Relaxed point defects in CsSmMgSe3 (Cmcm)

Each is one defect in a periodic cell, named by the atoms that it adds and removes. Nearby atoms may have rearranged, and its site needn't be the most stable one. Unless it was free, the lattice is the bulk crystal's, which may come from another functional.

Se in place of one Cs atom (Cs7Mg8Se25Sm8, charge -3), loosely relaxed in r2SCAN:
48
Lattice="6.4762 8.023 0 4.3175 0 11.3708 10.7937 -8.023 0" pbc="T T T"
Sm 8.679 0.171 0.031
Sm 10.775 -7.807 0.073
Se 6.904 -1.892 0.177
Sm 4.349 -0.571 0.162
Se 8.219 6.138 0.469
Se 10.847 -1.863 0.616
Se 15.062 -1.795 0.623
Se 10.993 5.053 2.178
Cs 8.263 -4.2 2.74
Cs 13.025 -4.248 2.744
Mg 6.236 -1.2 2.825
Mg 15.065 -0.59 2.838
Cs 6.778 3.685 2.835
Se 10.669 -7.055 2.86
Mg 10.767 -0.705 2.853
Se 8.483 0.524 2.898
Se 4.345 0.748 2.851
Se 12.868 0.824 2.855
Mg 9.178 6.606 2.863
Se 15.124 -1.842 5.032
Se 10.813 -1.932 5.059
Se 6.479 -1.875 5.334
Se 8.563 6.199 5.278
Sm 17.285 0.114 5.59
Sm 4.34 0.043 5.69
Sm 8.616 -0.039 5.729
Sm 12.916 0.036 5.701
Se 12.969 -6.02 6.33
Se 15.076 1.959 6.3
Se 6.511 1.924 6.431
Se 10.752 1.827 6.49
Cs 10.807 -3.82 8.442
Se 13.028 -0.818 8.488
Se 17.269 -0.79 8.503
Mg 15.126 0.671 8.471
Mg 19.402 0.689 8.496
Cs 15.153 -3.803 8.583
Se 8.607 -0.956 8.575
Se 4.273 -0.735 8.559
Mg 6.51 0.595 8.608
Cs 12.838 4.167 8.577
Mg 10.769 0.502 8.659
Cs 8.669 4.201 8.653
Se 15.156 1.977 10.608
Se 12.877 -6.012 10.658
Se 10.697 1.819 10.802
Se 6.6 1.851 10.782
Sm 17.236 0.077 11.366

Se in place of one Cs atom (Cs7Mg8Se25Sm8, charge +2, atomic moments summing to 0.6 μB), loosely relaxed in r2SCAN:
48
Lattice="6.4762 8.023 0 4.3175 0 11.3708 10.7937 -8.023 0" pbc="T T T"
Sm 10.803 -7.856 0.053
Sm 8.524 -0.525 0.125
Sm 4.164 -0.114 0.123
Sm 13.11 -0.121 0.091
Se 8.95 2.36 0.317
Se 6.287 -2.053 0.688
Se 10.862 -1.966 0.661
Se 15.228 -1.886 0.669
Se 8.542 6.191 0.694
Se 10.806 -7.132 2.909
Cs 13.017 -4.183 2.91
Mg 6.29 -0.834 2.916
Mg 10.809 -0.747 2.897
Mg 15.187 -0.672 2.899
Mg 2.172 -0.619 2.924
Se 8.532 0.518 2.901
Se 12.946 0.719 2.872
Se 4.341 0.866 2.874
Cs 8.374 -4.268 2.991
Cs 6.743 3.837 3.154
Se 10.775 -1.941 5.123
Se 15.21 -1.9 5.113
Se 6.419 -1.829 5.211
Se 8.697 6.248 5.174
Sm 12.978 -0.092 5.661
Sm 17.298 0.093 5.727
Sm 8.667 0.02 5.769
Sm 4.326 0.186 5.771
Se 10.872 1.873 6.345
Se 15.048 1.898 6.346
Se 12.941 -5.996 6.388
Se 6.576 1.983 6.391
Cs 10.829 -3.74 8.295
Cs 12.958 4.38 8.32
Mg 10.932 0.622 8.518
Mg 15.096 0.604 8.509
Cs 8.7 4.325 8.453
Cs 15.188 -3.834 8.592
Se 13.01 -0.875 8.604
Se 4.349 -0.666 8.593
Se 8.72 -0.711 8.639
Se 17.283 -0.747 8.588
Mg 6.537 0.753 8.596
Mg 19.427 0.758 8.581
Se 15.307 2.259 10.496
Se 11.07 2.077 10.689
Se 12.855 -6.06 10.801
Se 6.6 1.974 10.805

Se in place of one Cs atom (Cs7Mg8Se25Sm8, charge -2, atomic moments summing to 0.6 μB), loosely relaxed in r2SCAN:
48
Lattice="6.4762 8.023 0 4.3175 0 11.3708 10.7937 -8.023 0" pbc="T T T"
Sm 10.755 -7.876 0.028
Sm 12.931 0.036 0.023
Sm 8.691 0.163 0.032
Sm 4.315 -0.418 0.107
Se 6.852 -1.951 0.359
Se 8.23 6.102 0.461
Se 10.811 -1.857 0.645
Se 15.061 -1.842 0.637
Se 4.572 -2.732 1.903
Cs 12.952 -4.221 2.767
Mg 2.423 -1.003 2.785
Se 4.333 0.86 2.849
Cs 8.34 -4.213 2.914
Mg 6.287 -0.98 2.856
Mg 10.765 -0.659 2.866
Mg 15.104 -0.653 2.861
Se 8.518 0.656 2.886
Se 12.925 0.8 2.872
Se 17.314 0.769 2.865
Cs 6.684 3.754 2.868
Se 10.786 -1.918 5.058
Se 15.118 -1.912 5.058
Se 8.648 6.145 5.148
Se 6.484 -1.856 5.261
Sm 17.305 -0.013 5.649
Sm 4.329 0.047 5.682
Sm 8.617 0.005 5.714
Sm 12.934 -0.014 5.705
Se 15.109 1.877 6.312
Se 12.94 -6.09 6.355
Se 10.794 1.832 6.441
Se 6.495 1.924 6.434
Cs 10.793 -3.849 8.454
Se 12.993 -0.856 8.537
Se 17.277 -0.86 8.531
Mg 15.13 0.61 8.499
Mg 19.398 0.648 8.53
Cs 12.88 4.155 8.528
Se 10.752 7.24 8.539
Cs 15.135 -3.848 8.619
Se 8.624 -0.943 8.557
Mg 10.777 0.533 8.606
Mg 6.498 0.578 8.59
Cs 8.672 4.164 8.636
Se 15.153 1.94 10.632
Se 12.875 -6.055 10.695
Se 6.568 1.823 10.777
Se 10.7 1.79 10.783

Se in place of one Sm atom (Cs8Mg8Se25Sm7, charge +1), relaxed in r2SCAN:
48
Lattice="6.4762 8.023 0 4.3175 0 11.3708 10.7937 -8.023 0" pbc="T T T"
Sm 4.329 -0.008 0
Se 15.274 -1.791 0.528
Se 8.458 6.23 0.549
Se 10.811 -1.901 0.639
Se 6.434 -1.904 0.66
Se 10.788 -7.169 2.634
Cs 8.616 -4.189 2.815
Mg 10.778 -0.654 2.844
Mg 2.129 -0.607 2.792
Mg 15.134 -0.613 2.783
Se 8.617 0.816 2.84
Se 12.943 0.813 2.811
Cs 6.485 3.836 2.817
Cs 12.937 -4.188 2.928
Mg 6.467 -0.663 2.864
Se 4.313 0.839 2.861
Cs 10.799 3.799 2.978
Se 10.77 -1.901 5.042
Se 15.126 -1.901 4.965
Se 8.651 6.159 5
Se 6.437 -1.88 5.091
Sm 4.316 0.048 5.661
Sm 8.617 0 5.7
Sm 12.956 -0.028 5.655
Sm 17.258 -0.041 5.678
Se 10.799 1.873 6.318
Se 15.122 1.862 6.28
Se 12.935 -6.161 6.364
Se 6.453 1.883 6.398
Cs 10.77 -3.824 8.382
Cs 8.639 4.172 8.438
Se 8.627 -0.837 8.548
Se 12.952 -0.849 8.512
Se 17.265 -0.844 8.5
Mg 10.796 0.627 8.516
Mg 15.102 0.634 8.499
Cs 12.953 4.164 8.535
Cs 15.097 -3.852 8.59
Mg 6.449 0.605 8.582
Mg 19.442 0.602 8.567
Se 10.788 7.16 8.774
Se 10.767 1.881 10.719
Se 15.131 1.884 10.7
Se 13.097 -6.245 10.814
Se 6.318 1.79 10.832
Sm 12.946 -0.013 11.36
Sm 17.239 -0.002 11.359
Se 10.789 8.01 11.356

Se in place of one Sm atom (Cs8Mg8Se25Sm7, charge +3), loosely relaxed in r2SCAN:
48
Lattice="6.4762 8.023 0 4.3175 0 11.3708 10.7937 -8.023 0" pbc="T T T"
Sm 4.782 0.037 0.015
Sm 8.733 0.016 0.003
Se 2.104 -1.184 0.274
Se 15.147 -1.846 0.512
Se 10.794 -1.967 0.675
Se 6.613 -1.944 0.728
Se 17.11 0.814 2.607
Mg 2.148 -0.423 2.76
Se 12.925 0.783 2.791
Mg 6.556 -0.675 2.939
Mg 10.77 -0.692 2.888
Mg 15.024 -0.676 2.859
Se 8.665 0.835 2.859
Se 4.407 0.858 2.857
Cs 8.601 -4.185 3.004
Cs 10.877 3.804 3.017
Cs 12.846 -4.242 3.117
Cs 6.515 3.778 3.064
Se 8.632 6.167 4.842
Se 15.075 -1.973 4.994
Se 10.769 -1.916 5.083
Se 6.466 -1.868 5.163
Sm 17.215 -0.092 5.663
Sm 4.296 0.025 5.665
Sm 8.671 0.034 5.729
Sm 12.93 -0.016 5.678
Se 15.138 1.862 6.239
Se 12.877 -6.154 6.303
Se 10.835 1.944 6.29
Se 6.432 1.848 6.531
Cs 8.666 4.172 8.215
Cs 10.762 -3.779 8.313
Cs 15.028 -3.806 8.315
Cs 13.022 4.203 8.377
Se 17.235 -0.871 8.503
Se 12.977 -0.813 8.532
Mg 19.353 0.59 8.456
Mg 10.892 0.729 8.488
Mg 15.105 0.672 8.467
Se 8.757 -0.785 8.584
Mg 6.461 0.41 8.608
Se 10.665 7.145 8.705
Se 15.166 1.939 10.673
Se 10.952 2.012 10.697
Se 12.99 -6.265 10.799
Se 6.381 1.168 11.108
Sm 17.061 -0.038 11.36
Se 20.966 -0.037 11.355

Se in place of one Sm atom (Cs8Mg8Se25Sm7, charge -1), relaxed in r2SCAN:
48
Lattice="6.4762 8.023 0 4.3175 0 11.3708 10.7937 -8.023 0" pbc="T T T"
Se 6.463 7.987 0.008
Sm 13.006 0.013 0.05
Se 8.441 6.229 0.549
Se 6.433 -1.88 0.59
Se 10.82 -1.871 0.691
Se 15.305 -1.741 0.695
Mg 1.892 -0.355 2.669
Se 4.264 0.905 2.709
Cs 8.601 -4.077 2.787
Mg 6.425 -0.561 2.76
Mg 15.318 -0.34 2.838
Se 8.614 0.878 2.814
Cs 10.74 3.908 2.842
Cs 13.031 -4.043 2.938
Mg 10.805 -0.557 2.86
Se 12.964 0.92 2.876
Cs 6.44 3.88 2.85
Se 10.795 -6.75 3.255
Se 8.538 6.195 4.787
Se 6.483 -1.898 4.879
Se 10.803 -1.862 5.027
Se 15.154 -1.803 4.98
Sm 4.249 -0.051 5.568
Sm 8.57 -0.03 5.676
Sm 13.005 0.006 5.683
Sm 17.327 0.049 5.79
Se 10.772 1.841 6.322
Se 6.425 1.794 6.372
Se 15.083 1.883 6.486
Se 13.042 -6.196 6.578
Se 10.782 6.755 8.106
Cs 8.549 4.033 8.409
Cs 10.828 -3.929 8.522
Se 8.608 -0.938 8.487
Se 12.957 -0.906 8.544
Mg 6.263 0.34 8.521
Mg 10.77 0.535 8.49
Cs 15.132 -3.903 8.597
Se 17.31 -0.919 8.644
Mg 15.141 0.539 8.599
Cs 12.966 4.057 8.568
Mg 19.678 0.353 8.69
Se 6.296 1.717 10.673
Se 10.756 1.833 10.667
Se 13.122 -6.257 10.823
Se 15.13 1.87 10.762
Sm 8.556 -0.022 11.306
Sm 12.948 -0.013 11.364

Se in place of one Sm atom (Cs8Mg8Se25Sm7, charge -3), loosely relaxed in r2SCAN:
48
Lattice="6.4762 8.023 0 4.3175 0 11.3708 10.7937 -8.023 0" pbc="T T T"
Se 15.828 -1.18 0.442
Se 14.087 -2.782 0.498
Se 6.557 -1.825 0.621
Se 10.675 -1.828 0.688
Se 8.942 5.991 0.666
Cs 6.41 3.994 2.379
Cs 8.664 -4.174 2.526
Mg 2.087 -0.52 2.631
Mg 10.802 -0.556 2.836
Mg 6.501 -0.534 2.782
Mg 15.332 -0.375 2.793
Se 4.355 0.92 2.802
Se 13 0.86 2.828
Se 8.657 0.971 2.833
Cs 10.886 3.916 2.798
Se 10.915 -6.931 3.019
Cs 12.99 -4.221 3.487
Se 6.571 -1.864 4.926
Se 15.211 -1.783 4.922
Se 8.65 6.181 4.865
Se 10.813 -1.806 5.033
Sm 4.339 -0.034 5.662
Sm 13.044 0.047 5.657
Sm 8.619 0.084 5.679
Sm 17.405 0.061 5.687
Se 10.861 1.93 6.313
Se 6.478 1.878 6.377
Se 15.152 1.925 6.38
Se 13.071 -6.158 6.507
Se 10.84 7.037 8.342
Cs 10.791 -3.826 8.476
Se 17.339 -0.864 8.513
Se 8.682 -0.836 8.455
Se 13.013 -0.844 8.486
Mg 10.838 0.619 8.48
Mg 15.204 0.613 8.54
Cs 8.631 4.147 8.484
Mg 6.379 0.552 8.616
Cs 13.015 4.22 8.678
Mg 19.634 0.581 8.761
Cs 15.188 -3.905 8.965
Se 12.64 -5.869 10.626
Se 10.848 1.949 10.614
Se 6.636 1.918 10.659
Se 15.16 1.889 10.706
Sm 8.583 0.03 11.33
Sm 12.978 0.086 11.345
Sm 17.412 -0.082 11.362

Se in place of one Sm atom (Cs8Mg8Se25Sm7, charge +2, atomic moments summing to 0.7 μB), loosely relaxed in r2SCAN:
48
Lattice="6.4762 8.023 0 4.3175 0 11.3708 10.7937 -8.023 0" pbc="T T T"
Sm 8.709 0.008 0.002
Sm 12.725 -0.042 0.004
Se 2.018 -1.167 0.28
Se 15.06 -1.863 0.604
Se 10.767 -1.97 0.694
Se 6.573 -1.939 0.688
Mg 2.107 -0.374 2.763
Se 8.668 0.849 2.846
Se 12.95 0.804 2.807
Se 4.402 0.869 2.806
Se 10.733 -7.043 2.94
Mg 6.543 -0.652 2.888
Mg 10.785 -0.669 2.887
Mg 15.149 -0.554 2.884
Cs 8.617 -4.166 3.005
Cs 10.874 3.817 2.996
Cs 6.504 3.785 3.106
Cs 12.915 -4.199 3.155
Se 8.638 6.158 4.815
Se 15.116 -1.919 5.008
Se 6.511 -1.889 5.073
Se 10.797 -1.91 5.075
Sm 4.312 -0.026 5.654
Sm 8.665 0.02 5.712
Sm 12.964 -0.007 5.682
Sm 17.276 -0.02 5.677
Se 10.838 1.931 6.285
Se 15.127 1.878 6.318
Se 12.952 -6.152 6.38
Se 6.458 1.841 6.49
Cs 8.656 4.153 8.198
Cs 10.775 -3.816 8.341
Cs 15.07 -3.816 8.306
Cs 13.018 4.183 8.357
Se 10.744 6.991 8.389
Se 12.975 -0.837 8.536
Mg 19.469 0.488 8.486
Mg 15.12 0.638 8.5
Mg 10.874 0.692 8.475
Se 17.267 -0.881 8.559
Se 8.738 -0.816 8.557
Mg 6.414 0.359 8.561
Se 15.129 1.933 10.693
Se 10.917 1.99 10.671
Se 12.896 -6.243 10.774
Se 6.302 1.159 11.047
Sm 9.02 0.036 11.363
Se 20.78 -0.04 11.365

Se in place of one Sm atom (Cs8Mg8Se25Sm7, charge -2, atomic moments summing to 0.6 μB), loosely relaxed in r2SCAN:
48
Lattice="6.4762 8.023 0 4.3175 0 11.3708 10.7937 -8.023 0" pbc="T T T"
Sm 4.348 0.041 0.007
Se 14.089 -3.096 0.243
Se 15.674 -1.323 0.376
Se 6.564 -1.82 0.639
Se 8.877 6.129 0.607
Se 10.69 -1.873 0.715
Cs 6.454 3.991 2.453
Cs 8.631 -4.178 2.716
Mg 2.12 -0.479 2.656
Mg 6.513 -0.541 2.822
Mg 15.316 -0.387 2.765
Se 12.982 0.817 2.798
Se 4.386 0.946 2.825
Se 8.668 0.944 2.838
Cs 10.86 3.919 2.756
Se 10.894 -6.94 2.948
Mg 10.791 -0.582 2.869
Cs 12.984 -4.202 3.434
Se 15.215 -1.785 4.9
Se 8.669 6.217 4.878
Se 6.547 -1.848 4.975
Se 10.796 -1.82 5.074
Sm 13.035 0.025 5.641
Sm 17.385 0.096 5.647
Sm 4.347 0.011 5.707
Sm 8.621 0.075 5.71
Se 10.874 1.915 6.284
Se 6.498 1.918 6.379
Se 15.132 1.932 6.358
Se 13.04 -6.12 6.527
Cs 8.704 4.227 8.177
Se 4.405 -0.886 8.427
Se 13.007 -0.859 8.495
Se 17.303 -0.86 8.479
Se 8.697 -0.793 8.51
Mg 10.863 0.65 8.477
Mg 15.163 0.623 8.509
Cs 10.802 -3.838 8.568
Mg 6.443 0.649 8.64
Mg 19.588 0.566 8.739
Cs 13.017 4.264 8.673
Cs 15.166 -3.893 8.928
Se 10.887 1.937 10.645
Se 15.157 1.851 10.71
Se 6.715 2.053 10.75
Se 12.709 -6.021 10.764
Sm 17.311 -0.138 11.316
Sm 12.982 0.06 11.35

Se in place of one Mg atom (Cs8Mg7Se25Sm8, charge +2), loosely relaxed in r2SCAN:
48
Lattice="6.4762 8.023 0 4.3175 0 11.3708 10.7937 -8.023 0" pbc="T T T"
Se 6.487 -1.917 0.606
Se 15.09 -1.916 0.626
Se 8.629 6.084 0.635
Se 10.797 -1.844 0.958
Cs 13.029 -4.301 2.825
Cs 8.629 -4.203 2.838
Mg 6.358 -0.776 2.843
Mg 15.211 -0.754 2.85
Mg 2.15 -0.693 2.842
Se 10.79 -0.401 2.839
Se 4.299 0.781 2.829
Se 8.386 0.865 2.825
Cs 6.432 3.843 2.836
Se 10.805 -7.222 2.852
Se 13.171 0.874 2.856
Cs 10.751 3.806 2.855
Se 10.813 -1.84 4.72
Se 6.49 -1.955 5.057
Se 15.078 -1.899 5.083
Se 8.605 6.089 5.052
Sm 4.279 -0.068 5.676
Sm 17.296 -0.024 5.699
Sm 8.481 0.07 5.71
Sm 13.101 0.127 5.74
Se 10.782 1.826 6.232
Se 12.941 -6.159 6.314
Se 6.421 1.888 6.317
Se 15.17 1.935 6.407
Cs 15.105 -3.863 8.257
Se 8.622 -0.857 8.476
Se 12.947 -0.832 8.526
Mg 6.441 0.63 8.528
Mg 10.751 0.639 8.467
Mg 19.456 0.641 8.522
Cs 8.612 4.184 8.532
Cs 12.924 4.189 8.522
Se 10.783 7.164 8.523
Se 17.274 -0.841 8.585
Mg 15.137 0.643 8.594
Cs 10.77 -3.873 8.808
Se 13.016 -6.11 10.729
Se 6.466 1.879 10.718
Se 10.731 1.899 10.67
Se 15.103 1.815 10.841
Sm 12.794 0.098 11.321
Sm 17.42 0.084 11.344
Sm 8.575 -0.03 11.357
Sm 10.837 7.981 11.366

Se in place of one Mg atom (Cs8Mg7Se25Sm8, charge -2), relaxed in r2SCAN:
48
Lattice="6.4762 8.023 0 4.3175 0 11.3708 10.7937 -8.023 0" pbc="T T T"
Sm 8.697 0.046 0.07
Sm 12.87 0.024 0.142
Se 10.787 -1.854 0.396
Se 6.434 -1.822 0.646
Se 15.139 -1.841 0.626
Se 8.643 6.153 0.625
Cs 8.71 -4.073 2.561
Cs 12.945 -4.109 2.557
Se 10.858 -7.139 2.816
Mg 2.167 -0.629 2.823
Mg 6.427 -0.524 2.812
Mg 15.15 -0.525 2.814
Se 4.253 0.903 2.818
Se 8.399 1.059 2.761
Se 13.189 1.069 2.789
Cs 10.8 3.76 2.85
Cs 6.414 3.915 2.822
Se 10.834 -1.512 3.828
Se 6.464 -1.894 4.951
Se 15.122 -1.891 4.956
Se 8.638 6.147 5.018
Sm 8.76 -0.092 5.437
Sm 12.833 -0.102 5.499
Sm 4.337 0.028 5.652
Sm 17.239 0.036 5.698
Se 10.76 -2.123 6.107
Se 12.967 -6.133 6.325
Se 15.067 1.833 6.305
Se 6.518 1.856 6.268
Se 10.775 1.874 6.252
Mg 10.789 0.579 8.443
Cs 8.627 4.173 8.417
Cs 12.987 4.153 8.354
Cs 15.085 -3.77 8.487
Se 8.583 -0.824 8.539
Se 12.978 -0.772 8.54
Se 17.287 -0.818 8.509
Mg 6.487 0.641 8.463
Mg 15.108 0.635 8.532
Mg 19.429 0.62 8.511
Se 10.805 7.167 8.492
Cs 10.839 -3.873 9.033
Se 10.767 1.919 10.613
Se 12.998 -6.149 10.691
Se 6.454 1.93 10.652
Se 15.119 1.959 10.713
Sm 4.336 0.009 11.342
Sm 8.638 0.06 11.304

Se in place of one Mg atom (Cs8Mg7Se25Sm8, charge -4), loosely relaxed in r2SCAN:
48
Lattice="6.4762 8.023 0 4.3175 0 11.3708 10.7937 -8.023 0" pbc="T T T"
Sm 8.858 -0.143 0.294
Sm 12.675 -0.063 0.553
Se 8.61 6.116 0.644
Se 6.439 -1.895 0.728
Se 15.085 -1.815 0.748
Se 8.038 1.28 2.739
Se 10.961 -7.102 2.847
Cs 8.999 -3.785 2.83
Mg 2.179 -0.666 2.836
Mg 6.295 -0.511 2.821
Se 4.17 0.936 2.835
Cs 10.796 3.622 2.835
Cs 6.275 4.064 2.83
Cs 12.8 -3.926 2.878
Se 10.85 -0.508 2.882
Mg 15.263 -0.425 2.867
Se 13.584 1.415 2.929
Se 6.472 -1.876 4.943
Se 15.105 -1.853 4.952
Se 8.648 6.114 5.03
Sm 8.91 -0.108 5.161
Sm 12.731 -0.079 5.343
Sm 4.343 0.007 5.674
Se 10.79 -2.148 5.832
Sm 17.227 0.027 5.779
Se 6.514 1.814 6.296
Se 10.739 1.887 6.291
Se 12.97 -6.175 6.375
Se 15.095 1.793 6.449
Cs 15.061 -3.841 8.22
Mg 10.782 0.438 8.409
Se 17.331 -0.922 8.5
Mg 6.509 0.56 8.463
Cs 12.994 4.024 8.456
Cs 8.619 4.094 8.482
Se 10.794 7.116 8.522
Se 8.564 -0.931 8.554
Se 12.957 -0.829 8.562
Mg 15.124 0.463 8.638
Mg 19.39 0.566 8.585
Cs 10.856 -3.869 8.906
Se 10.793 1.802 10.598
Se 6.461 1.875 10.647
Se 12.921 -6.22 10.753
Se 15.127 1.871 10.778
Se 15.153 -2.168 11.293
Sm 8.666 0.007 11.276
Sm 15.098 -7.978 11.364

Se in place of one Mg atom (Cs8Mg7Se25Sm8, charge +1, atomic moments summing to 0.7 μB), loosely relaxed in r2SCAN:
48
Lattice="6.4762 8.023 0 4.3175 0 11.3708 10.7937 -8.023 0" pbc="T T T"
Sm 8.505 0.113 0.018
Sm 6.507 7.997 0.004
Sm 13.058 0.108 0.075
Se 6.48 -1.89 0.631
Se 8.626 6.087 0.628
Se 15.091 -1.879 0.658
Se 10.806 -2.036 0.764
Cs 13.033 -4.268 2.818
Cs 8.656 -4.164 2.849
Se 10.719 -0.854 2.833
Mg 2.15 -0.705 2.843
Mg 6.392 -0.663 2.834
Se 4.264 0.795 2.822
Se 8.348 1.025 2.813
Cs 6.377 3.9 2.838
Se 10.843 -7.205 2.863
Mg 15.179 -0.632 2.855
Se 13.194 1.01 2.872
Cs 10.772 3.778 2.851
Se 10.853 -2.028 4.901
Se 6.492 -1.909 5.028
Se 15.093 -1.867 5.058
Se 8.613 6.087 5.058
Sm 8.525 0.092 5.611
Sm 4.283 -0.054 5.676
Sm 17.295 -0.017 5.724
Sm 13.07 0.141 5.667
Se 12.949 -6.158 6.339
Se 10.778 1.843 6.259
Se 6.434 1.881 6.318
Se 15.17 1.929 6.414
Cs 15.099 -3.853 8.27
Se 8.626 -0.86 8.445
Se 12.948 -0.824 8.528
Mg 6.455 0.608 8.51
Mg 10.765 0.617 8.472
Mg 19.441 0.62 8.541
Cs 8.606 4.18 8.537
Cs 12.932 4.18 8.505
Se 10.784 7.153 8.528
Se 17.269 -0.843 8.612
Mg 15.125 0.625 8.59
Cs 10.787 -3.863 8.8
Se 13.007 -6.113 10.724
Se 6.467 1.873 10.697
Se 10.731 1.896 10.662
Se 15.099 1.836 10.816
Sm 8.587 -0.033 11.334

Se in place of one Mg atom (Cs8Mg7Se25Sm8, charge -1, atomic moments summing to 0.6 μB), loosely relaxed in r2SCAN:
48
Lattice="6.4762 8.023 0 4.3175 0 11.3708 10.7937 -8.023 0" pbc="T T T"
Sm 8.627 0.116 0.094
Sm 12.927 0.076 0.123
Se 15.112 -1.853 0.623
Se 6.448 -1.83 0.645
Se 10.786 -1.831 0.637
Se 8.639 6.152 0.621
Cs 12.981 -4.162 2.661
Cs 8.698 -4.085 2.73
Se 10.845 -7.15 2.819
Mg 2.163 -0.634 2.823
Mg 15.153 -0.553 2.804
Mg 6.413 -0.529 2.805
Se 4.247 0.895 2.815
Se 8.365 1.093 2.787
Se 13.186 1.071 2.808
Cs 10.786 3.802 2.834
Cs 6.388 3.943 2.78
Se 10.907 -1.358 3.684
Se 6.474 -1.892 4.944
Se 15.116 -1.907 4.954
Se 8.631 6.127 5.012
Sm 8.728 -0.076 5.452
Sm 12.924 -0.061 5.538
Sm 4.32 0.016 5.648
Sm 17.261 0.011 5.683
Se 10.75 -2.26 5.856
Se 12.943 -6.138 6.336
Se 6.512 1.847 6.264
Se 10.804 1.827 6.256
Se 15.092 1.846 6.312
Cs 15.097 -3.832 8.37
Cs 8.626 4.184 8.438
Cs 12.977 4.179 8.378
Se 8.612 -0.831 8.502
Se 17.258 -0.826 8.547
Mg 6.501 0.629 8.459
Mg 10.799 0.59 8.472
Mg 15.093 0.636 8.529
Mg 19.425 0.607 8.52
Se 10.807 7.171 8.488
Se 12.979 -0.815 8.557
Cs 10.823 -3.877 8.957
Se 6.451 1.928 10.643
Se 10.762 1.949 10.62
Se 12.998 -6.117 10.682
Se 15.111 1.943 10.712
Sm 4.331 0.008 11.334
Sm 8.631 0.051 11.305

Se in place of one Mg atom (Cs8Mg7Se25Sm8, charge -3, atomic moments summing to 0.6 μB), loosely relaxed in r2SCAN:
48
Lattice="6.4762 8.023 0 4.3175 0 11.3708 10.7937 -8.023 0" pbc="T T T"
Sm 8.664 0.012 0.012
Se 10.727 -1.928 0.11
Sm 12.796 -0.019 0.309
Se 6.395 -1.84 0.644
Se 8.611 6.122 0.637
Se 15.088 -1.85 0.726
Cs 8.87 -3.905 2.583
Se 8.334 1.079 2.695
Se 10.897 -7.125 2.841
Mg 2.168 -0.646 2.825
Mg 6.391 -0.51 2.787
Se 4.227 0.907 2.81
Se 13.37 1.262 2.837
Cs 6.392 3.921 2.84
Mg 15.186 -0.478 2.868
Cs 10.803 3.73 2.851
Cs 12.908 -4.073 2.975
Se 10.984 -1.14 3.548
Se 6.472 -1.902 4.907
Se 15.157 -1.863 4.993
Se 8.646 6.129 5.018
Sm 8.868 -0.158 5.319
Sm 12.806 -0.084 5.492
Sm 4.356 0 5.649
Sm 17.253 0.04 5.746
Se 10.793 -2.089 6.186
Se 10.738 1.896 6.242
Se 12.995 -6.146 6.344
Se 6.512 1.83 6.25
Se 15.134 1.849 6.372
Mg 10.737 0.434 8.338
Cs 12.972 4.087 8.325
Cs 15.057 -3.776 8.381
Cs 8.602 4.131 8.381
Se 8.499 -0.879 8.53
Se 17.318 -0.848 8.532
Se 13.009 -0.739 8.507
Mg 6.457 0.634 8.456
Mg 19.421 0.605 8.54
Se 10.786 7.141 8.503
Mg 15.164 0.614 8.588
Cs 10.84 -3.884 9.06
Se 10.728 1.843 10.516
Se 12.951 -6.2 10.728
Se 6.409 1.918 10.652
Se 15.116 1.937 10.777
Sm 8.596 0.04 11.262
Sm 21.575 0.001 11.366

Cs in place of one Se atom (Cs9Mg8Se23Sm8, charge +1), relaxed in r2SCAN:
48
Lattice="6.4762 8.023 0 4.3175 0 11.3708 10.7937 -8.023 0" pbc="T T T"
Sm 4.342 -0.036 0.032
Sm 6.481 7.976 0.018
Sm 8.576 0.287 0.099
Sm 12.987 0.338 0.1
Se 6.627 -1.834 0.678
Se 14.947 -1.791 0.65
Se 8.626 6.126 0.682
Mg 10.812 -0.59 2.611
Mg 15.071 -0.495 2.817
Cs 6.433 3.879 2.769
Se 10.802 -7.13 2.852
Mg 2.137 -0.627 2.877
Mg 6.526 -0.602 2.89
Se 4.317 0.804 2.875
Se 8.602 0.971 2.926
Se 12.979 1.029 2.926
Cs 10.792 3.911 2.869
Cs 13.058 -4.218 3.221
Cs 8.609 -4.164 3.307
Se 10.847 -1.791 4.961
Se 15.084 -1.802 4.951
Se 6.51 -1.886 5.077
Se 8.582 6.115 5.065
Sm 4.326 -0.081 5.697
Sm 8.69 0.044 5.683
Sm 17.233 0.001 5.72
Sm 12.93 0.101 5.697
Se 12.921 -6.197 6.349
Se 6.469 1.855 6.322
Se 10.806 1.939 6.418
Se 15.139 1.936 6.396
Cs 15.094 -3.846 7.63
Cs 10.785 -3.773 8.511
Mg 6.484 0.63 8.531
Cs 8.623 4.19 8.509
Cs 12.951 4.225 8.529
Se 8.654 -0.821 8.557
Mg 10.804 0.645 8.589
Mg 19.42 0.594 8.562
Mg 15.103 0.693 8.581
Se 10.789 7.17 8.558
Se 13.001 -0.81 8.651
Se 17.209 -0.83 8.661
Se 13.03 -6.037 10.686
Se 6.496 1.855 10.749
Se 15.103 2.046 10.719
Se 10.72 1.988 10.754
Cs 15.214 -3.387 11.202
